Relaxed surfaces of Zr5CN4 (R-3m)

Miller indices refer to the conventional cell with roughly a = 3.3 Å, c = 40.0 Å. A slab's termination, or an adsorbate's site, needn't be the most stable one. Unless it was free, the lattice is the bulk crystal's, which may come from another functional.

A (1 0 -1 10) slab (4 C, 16 N and 20 Zr atoms), relaxed in r2SCAN:
40
Lattice="3.2657 0 0 0 16.2904 0 0 0 21.9928" pbc="T T F"
N 0 3.193 7.537
C 0 9.691 7.485
N 0 13.065 7.518
N 0 6.368 7.556
Zr 1.633 8.092 7.625
Zr 1.633 11.344 7.601
N 0 16.249 7.551
Zr 1.633 1.57 7.703
Zr 1.633 4.793 7.678
Zr 1.633 14.629 7.673
N 1.633 8.057 9.734
N 1.633 1.57 9.8
N 1.633 4.828 9.76
C 1.633 11.349 9.769
N 1.633 14.628 9.766
Zr 0 3.191 9.922
Zr 0 6.451 9.915
Zr 0 9.726 9.871
Zr 0 12.96 9.891
Zr 0 16.255 9.925
Zr 1.633 1.58 12.077
Zr 1.633 4.841 12.071
Zr 1.633 8.067 12.067
Zr 1.633 11.362 12.101
Zr 1.633 14.596 12.122
N 0 3.203 12.232
N 0 6.462 12.193
N 0 9.694 12.227
C 0 12.973 12.224
N 0 16.265 12.259
Zr 0 3.238 14.315
Zr 0 6.462 14.29
Zr 0 9.692 14.32
N 1.633 1.664 14.437
N 1.633 8.073 14.442
Zr 0 12.978 14.392
Zr 0 16.23 14.368
N 1.633 4.838 14.456
N 1.633 11.256 14.475
C 1.633 14.631 14.507

A (1 0 -1 10) slab with H added as an adsorbate (8 C, 1 H, 32 N and 40 Zr atoms), relaxed in r2SCAN with the first 40 atoms held:
81
Lattice="6.5313 0 0 0 16.2904 0 0 0 21.9928" pbc="T T F"
C 0 9.691 6.235
C 3.266 9.691 6.235
N 0 3.193 6.287
N 3.266 3.193 6.287
N 0 6.368 6.306
N 3.266 6.368 6.306
N 0 13.065 6.268
N 3.266 13.065 6.268
N 0 16.249 6.301
N 3.266 16.249 6.301
Zr 1.633 4.793 6.428
Zr 4.898 4.793 6.428
Zr 1.633 8.092 6.375
Zr 4.898 8.092 6.375
Zr 1.633 11.344 6.351
Zr 4.898 11.344 6.351
Zr 1.633 14.629 6.423
Zr 4.898 14.629 6.423
Zr 1.633 1.57 6.453
Zr 4.898 1.57 6.453
N 1.633 1.57 8.55
N 4.898 1.57 8.55
N 1.633 4.828 8.51
N 4.898 4.828 8.51
N 1.633 8.057 8.484
N 4.898 8.057 8.484
C 1.633 11.349 8.519
C 4.898 11.349 8.519
N 1.633 14.628 8.516
N 4.898 14.628 8.516
Zr 0 9.726 8.621
Zr 3.266 9.726 8.621
Zr 0 12.96 8.641
Zr 3.266 12.96 8.641
Zr 0 3.191 8.672
Zr 3.266 3.191 8.672
Zr 0 6.451 8.665
Zr 3.266 6.451 8.665
Zr 0 16.255 8.675
Zr 3.266 16.255 8.675
Zr 1.613 1.607 10.842
Zr 4.919 1.607 10.842
Zr 1.611 4.815 10.829
Zr 4.92 4.815 10.829
Zr 1.633 8.055 10.812
Zr 4.898 8.055 10.812
Zr 1.634 11.364 10.85
Zr 4.897 11.364 10.85
Zr 1.632 14.602 10.867
Zr 4.899 14.602 10.867
N 0 3.207 10.985
N 3.266 3.205 10.998
N 3.266 6.445 10.958
N 0 6.454 10.96
N 0 9.689 10.974
N 3.266 9.69 10.974
C 0 12.974 10.971
C 3.266 12.975 10.971
N 0 16.273 11.013
N 3.266 16.28 11.009
Zr 3.266 6.46 13.043
Zr 3.266 3.228 13.09
Zr 0 6.454 13.056
Zr 0 9.69 13.067
Zr 3.266 9.691 13.066
Zr 0 12.984 13.139
Zr 3.266 12.983 13.139
Zr 0 16.236 13.128
Zr 3.266 16.235 13.116
N 1.642 1.653 13.158
N 4.889 1.653 13.158
N 1.639 4.845 13.158
N 4.892 4.845 13.158
N 1.633 8.072 13.191
N 4.898 8.072 13.191
N 1.632 11.252 13.219
N 4.899 11.252 13.219
Zr 0 3.231 13.314
C 1.633 14.628 13.251
C 4.899 14.628 13.251
H 0 3.285 15.257

A (1 0 -1 10) slab with H added as an adsorbate (8 C, 1 H, 32 N and 40 Zr atoms), relaxed in r2SCAN with the first 40 atoms held:
81
Lattice="6.5313 0 0 0 16.2904 0 0 0 21.9928" pbc="T T F"
C 0 9.691 6.235
C 3.266 9.691 6.235
N 0 3.193 6.287
N 3.266 3.193 6.287
N 0 6.368 6.306
N 3.266 6.368 6.306
N 0 13.065 6.268
N 3.266 13.065 6.268
N 0 16.249 6.301
N 3.266 16.249 6.301
Zr 1.633 4.793 6.428
Zr 4.898 4.793 6.428
Zr 1.633 8.092 6.375
Zr 4.898 8.092 6.375
Zr 1.633 11.344 6.351
Zr 4.898 11.344 6.351
Zr 1.633 14.629 6.423
Zr 4.898 14.629 6.423
Zr 1.633 1.57 6.453
Zr 4.898 1.57 6.453
N 1.633 1.57 8.55
N 4.898 1.57 8.55
N 1.633 4.828 8.51
N 4.898 4.828 8.51
N 1.633 8.057 8.484
N 4.898 8.057 8.484
C 1.633 11.349 8.519
C 4.898 11.349 8.519
N 1.633 14.628 8.516
N 4.898 14.628 8.516
Zr 0 9.726 8.621
Zr 3.266 9.726 8.621
Zr 0 12.96 8.641
Zr 3.266 12.96 8.641
Zr 0 3.191 8.672
Zr 3.266 3.191 8.672
Zr 0 6.451 8.665
Zr 3.266 6.451 8.665
Zr 0 16.255 8.675
Zr 3.266 16.255 8.675
Zr 1.633 1.587 10.82
Zr 4.898 1.587 10.82
Zr 1.611 4.87 10.826
Zr 4.921 4.87 10.826
Zr 1.613 8.039 10.825
Zr 4.919 8.039 10.825
Zr 1.632 11.36 10.85
Zr 4.899 11.36 10.85
Zr 1.634 14.595 10.867
Zr 4.897 14.595 10.867
N 0 3.207 10.997
N 3.266 3.222 10.992
N 0 6.464 10.967
N 3.266 6.461 10.97
N 0 9.688 10.986
N 3.266 9.681 10.982
C 0 12.971 10.971
C 3.266 12.97 10.972
N 0 16.271 11.006
N 3.266 16.27 11.006
Zr 0 3.239 13.08
Zr 3.266 3.234 13.067
Zr 3.266 6.46 13.07
Zr 0 9.691 13.079
Zr 3.266 9.694 13.068
Zr 0 12.981 13.14
Zr 3.266 12.981 13.138
Zr 0 16.235 13.115
Zr 3.266 16.234 13.114
N 1.632 1.663 13.187
N 4.899 1.663 13.187
N 1.643 4.833 13.162
N 4.889 4.833 13.162
N 1.641 8.082 13.159
N 4.891 8.082 13.159
N 1.634 11.256 13.219
N 4.898 11.256 13.219
Zr 0 6.462 13.277
C 1.632 14.631 13.251
C 4.899 14.631 13.251
H 0 6.445 15.226

A (1 0 -1 10) slab with S added as an adsorbate (8 C, 32 N, 1 S and 40 Zr atoms), relaxed in r2SCAN with the first 40 atoms held:
81
Lattice="6.5313 0 0 0 16.2904 0 0 0 21.9928" pbc="T T F"
C 0 9.691 6.235
C 3.266 9.691 6.235
N 0 3.193 6.287
N 3.266 3.193 6.287
N 0 6.368 6.306
N 3.266 6.368 6.306
N 0 13.065 6.268
N 3.266 13.065 6.268
N 0 16.249 6.301
N 3.266 16.249 6.301
Zr 1.633 4.793 6.428
Zr 4.898 4.793 6.428
Zr 1.633 8.092 6.375
Zr 4.898 8.092 6.375
Zr 1.633 11.344 6.351
Zr 4.898 11.344 6.351
Zr 1.633 14.629 6.423
Zr 4.898 14.629 6.423
Zr 1.633 1.57 6.453
Zr 4.898 1.57 6.453
N 1.633 1.57 8.55
N 4.898 1.57 8.55
N 1.633 4.828 8.51
N 4.898 4.828 8.51
N 1.633 8.057 8.484
N 4.898 8.057 8.484
C 1.633 11.349 8.519
C 4.898 11.349 8.519
N 1.633 14.628 8.516
N 4.898 14.628 8.516
Zr 0 9.726 8.621
Zr 3.266 9.726 8.621
Zr 0 12.96 8.641
Zr 3.266 12.96 8.641
Zr 0 3.191 8.672
Zr 3.266 3.191 8.672
Zr 0 6.451 8.665
Zr 3.266 6.451 8.665
Zr 0 16.255 8.675
Zr 3.266 16.255 8.675
Zr 1.633 1.59 10.825
Zr 4.898 1.59 10.825
Zr 1.605 4.875 10.824
Zr 4.926 4.875 10.824
Zr 1.606 8.067 10.82
Zr 4.925 8.067 10.82
Zr 1.615 11.34 10.865
Zr 4.916 11.34 10.865
Zr 1.634 14.59 10.873
Zr 4.897 14.59 10.873
N 0 3.213 11.006
N 3.266 3.232 11.005
N 0 6.467 11.037
N 3.266 6.464 10.96
N 0 9.681 11.034
N 3.266 9.688 10.972
C 0 12.968 10.981
C 3.266 12.962 10.981
N 0 16.271 11.014
N 3.266 16.27 11.011
N 1.74 8.079 12.995
N 4.792 8.079 12.995
Zr 3.266 3.239 13.077
Zr 0 3.253 13.085
Zr 3.266 6.479 13.052
Zr 3.266 9.686 13.069
Zr 3.266 12.979 13.146
Zr 0 16.235 13.121
Zr 3.266 16.234 13.119
N 1.636 1.672 13.187
N 4.895 1.672 13.187
N 1.625 4.86 13.2
N 4.906 4.86 13.2
N 1.621 11.243 13.235
N 4.91 11.243 13.235
Zr 0 12.972 13.152
Zr 0 6.522 13.332
Zr 0 9.65 13.308
C 1.633 14.628 13.253
C 4.898 14.628 13.253
S 0 8.017 15.363

A (1 0 -1 10) slab with S added as an adsorbate (8 C, 32 N, 1 S and 40 Zr atoms), relaxed in r2SCAN with the first 40 atoms held:
81
Lattice="6.5313 0 0 0 16.2904 0 0 0 21.9928" pbc="T T F"
C 0 9.691 6.235
C 3.266 9.691 6.235
N 0 3.193 6.287
N 3.266 3.193 6.287
N 0 6.368 6.306
N 3.266 6.368 6.306
N 0 13.065 6.268
N 3.266 13.065 6.268
N 0 16.249 6.301
N 3.266 16.249 6.301
Zr 1.633 4.793 6.428
Zr 4.898 4.793 6.428
Zr 1.633 8.092 6.375
Zr 4.898 8.092 6.375
Zr 1.633 11.344 6.351
Zr 4.898 11.344 6.351
Zr 1.633 14.629 6.423
Zr 4.898 14.629 6.423
Zr 1.633 1.57 6.453
Zr 4.898 1.57 6.453
N 1.633 1.57 8.55
N 4.898 1.57 8.55
N 1.633 4.828 8.51
N 4.898 4.828 8.51
N 1.633 8.057 8.484
N 4.898 8.057 8.484
C 1.633 11.349 8.519
C 4.898 11.349 8.519
N 1.633 14.628 8.516
N 4.898 14.628 8.516
Zr 0 9.726 8.621
Zr 3.266 9.726 8.621
Zr 0 12.96 8.641
Zr 3.266 12.96 8.641
Zr 0 3.191 8.672
Zr 3.266 3.191 8.672
Zr 0 6.451 8.665
Zr 3.266 6.451 8.665
Zr 0 16.255 8.675
Zr 3.266 16.255 8.675
Zr 1.632 1.594 10.826
Zr 4.899 1.594 10.826
Zr 1.605 4.878 10.833
Zr 4.926 4.878 10.833
Zr 1.608 8.03 10.833
Zr 4.924 8.03 10.833
Zr 1.632 11.356 10.854
Zr 4.899 11.356 10.854
Zr 1.634 14.595 10.869
Zr 4.897 14.595 10.869
N 0 3.213 11.012
N 3.266 3.226 11.007
N 0 6.462 10.983
N 3.266 6.46 10.996
N 0 9.682 10.999
N 3.266 9.675 10.996
C 0 12.97 10.974
C 3.266 12.969 10.976
N 0 16.275 11.012
N 3.266 16.274 11.01
Zr 3.266 3.235 13.082
Zr 0 3.251 13.102
N 1.657 4.823 13.125
N 4.875 4.823 13.125
Zr 3.266 6.46 13.103
N 1.654 8.091 13.129
N 4.878 8.091 13.129
Zr 0 9.682 13.096
Zr 3.266 9.696 13.082
Zr 0 12.979 13.142
Zr 3.266 12.981 13.142
Zr 0 16.237 13.12
Zr 3.266 16.235 13.119
N 1.631 1.661 13.183
N 4.9 1.661 13.183
N 1.631 11.257 13.218
N 4.9 11.257 13.218
C 1.632 14.631 13.248
C 4.899 14.631 13.248
Zr 0 6.454 13.536
S 0 6.373 15.828
